Relaxed crystal structures

Cd5ZnO6 (C2/m), relaxed in r2SCAN:
{"group": "C2/m", "cell": {"a": 5.679, "b": 9.861, "c": 5.672, "beta": 109.41}, "sites": [["Cd", "2a", 0, 0, 0], ["Cd", "4g", 0, 0.334, 0], ["Cd", "4h", 0, 0.1668, 0.5], ["Zn", "2d", 0, 0.5, 0.5], ["O", "4i", 0.2675, 0, 0.7306], ["O", "8j", 0.2413, 0.3411, 0.7446]]}
